Relaxed crystal structures

Al3RuO6 (R3), relaxed in r2SCAN:
{"group": "R3", "cell": {"a": 4.882, "c": 13.257}, "sites": [["Ru", "3a", 0, 0, 0.35], ["Al", "3a", 0, 0, 0.1466], ["Al", "3a", 0, 0, 0.6502], ["Al", "3a", 0, 0, 0.8513], ["O", "9b", 0.3156, -0.0059, 0.2475], ["O", "9b", 0.6927, 0.9733, 0.7528]]}

Al3RhO6 (R3), relaxed in r2SCAN:
{"group": "R3", "cell": {"a": 4.867, "c": 13.223}, "sites": [["Rh", "3a", 0, 0, 0.35], ["Al", "3a", 0, 0, 0.1504], ["Al", "3a", 0, 0, 0.6538], ["Al", "3a", 0, 0, 0.8543], ["O", "9b", 0.3155, -0.0071, 0.2502], ["O", "9b", 0.6933, 0.9763, 0.7556]]}

Al3RuO6 (R32), relaxed in r2SCAN:
{"group": "R32", "cell": {"a": 4.877, "c": 26.232}, "sites": [["Ru", "6c", 0, 0, 0.0459], ["Al", "6c", 0, 0, 0.1973], ["Al", "6c", 0, 0, 0.2975], ["Al", "6c", 0, 0, 0.4494], ["O", "9d", 0.6568, 0, 0], ["O", "9e", 0.6941, 0, 0.5], ["O", "18f", 0.2891, 0.9828, 0.2484]]}

Al3RuO6 (R-3c), relaxed in r2SCAN:
{"group": "R-3c", "cell": {"a": 9.775, "c": 13.104}, "sites": [["Ru", "12c", 0, 0, 0.3414], ["Al", "36f", 0.5046, 0.0044, 0.3513], ["O", "18e", 0.8293, 0, 0.25], ["O", "18e", 0.3467, 0, 0.25], ["O", "36f", 0.9855, 0.1727, 0.4188]]}

Al3RuO6 (P2), relaxed in r2SCAN:
{"group": "P2", "cell": {"a": 5.205, "b": 4.88, "c": 7.127, "beta": 85.16}, "sites": [["Ru", "2e", 0.1814, 0, 0.0928], ["Al", "2e", 0.7077, 0.4985, 0.5994], ["Al", "2e", 0.6933, 0.5023, 0.1082], ["Al", "2e", 0.2099, -0.0021, 0.594], ["O", "1a", 0, 0.6548, 0], ["O", "2e", 0.1773, 0.1669, 0.8268], ["O", "1d", 0.5, 0.1975, 0.5], ["O", "2e", 0.6504, 0.6574, 0.3486], ["O", "1c", 0.5, 0.7983, 0], ["O", "2e", 0.6516, 0.3659, 0.8446], ["O", "1b", 0, 0.3023, 0.5], ["O", "2e", 0.1469, 0.8387, 0.3567]]}

Al3RuO6 (C2), relaxed in r2SCAN:
{"group": "C2", "cell": {"a": 9.166, "b": 4.868, "c": 8.482, "beta": 107.94}, "sites": [["Ru", "4c", 0.1376, 0, 0.0465], ["Al", "4c", 0.1534, 0.4988, 0.5502], ["Al", "4c", 0.4016, 0.4969, 0.3097], ["Al", "4c", 0.0985, 0.5022, 0.2081], ["O", "2a", 0, 0.6508, 0], ["O", "4c", -0.002, 0.1678, 0.1742], ["O", "2b", 0, 0.1946, 0.5], ["O", "4c", 0.0012, 0.6532, 0.6499], ["O", "4c", 0.2489, 0.796, 0.2632], ["O", "4c", 0.2503, 0.3436, 0.406], ["O", "4c", 0.2521, 0.3531, 0.1077]]}

Al3RuO6 (C2), relaxed in HSE06:
{"group": "C2", "cell": {"a": 9.144, "b": 4.858, "c": 8.455, "beta": 107.91}, "sites": [["Ru", "4c", 0.1365, 0, 0.0464], ["Al", "4c", 0.1532, 0.4991, 0.5504], ["Al", "4c", 0.4013, 0.4969, 0.3092], ["Al", "4c", 0.0994, 0.5022, 0.208], ["O", "2a", 0, 0.6544, 0], ["O", "4c", -0.0017, 0.1668, 0.1727], ["O", "2b", 0, 0.1948, 0.5], ["O", "4c", 0.001, 0.6532, 0.6501], ["O", "4c", 0.2489, 0.7975, 0.2621], ["O", "4c", 0.2503, 0.3442, 0.406], ["O", "4c", 0.2517, 0.3536, 0.1074]]}

Cr3RuO6 (C2), relaxed in r2SCAN:
{"group": "C2", "cell": {"a": 9.51, "b": 5.007, "c": 8.675, "beta": 107.71}, "sites": [["Ru", "4c", 0.1351, 0, 0.0449], ["Cr", "4c", 0.146, 0.5017, 0.5489], ["Cr", "4c", 0.395, 0.4997, 0.3033], ["Cr", "4c", 0.1054, 0.5016, 0.2068], ["O", "2a", 0, 0.6682, 0], ["O", "4c", -0.0005, 0.1636, 0.1662], ["O", "2b", 0, 0.1969, 0.5], ["O", "4c", 0.0004, 0.6559, 0.6521], ["O", "4c", 0.2501, 0.8069, 0.2539], ["O", "4c", 0.2504, 0.3472, 0.4063], ["O", "4c", 0.2507, 0.3466, 0.0992]]}

CaAl2O4 (Pnma), relaxed in r2SCAN:
{"group": "Pnma", "cell": {"a": 8.907, "b": 2.867, "c": 10.314}, "sites": [["Ca", "4c", 0.7579, 0.25, 0.6559], ["Al", "4c", 0.4186, 0.25, 0.1027], ["Al", "4c", 0.4383, 0.25, 0.6109], ["O", "4c", 0.2032, 0.25, 0.1534], ["O", "4c", 0.1143, 0.25, 0.4804], ["O", "4c", 0.5262, 0.25, 0.7845], ["O", "4c", 0.4226, 0.25, 0.4281]]}

AlRuO4 (Cmmm), relaxed in r2SCAN:
{"group": "Cmmm", "cell": {"a": 6.258, "b": 6.5, "c": 2.882}, "sites": [["Ru", "2a", 0, 0, 0], ["Al", "2c", 0.5, 0, 0.5], ["O", "4g", 0.307, 0, 0], ["O", "4j", 0, 0.2032, 0.5]]}
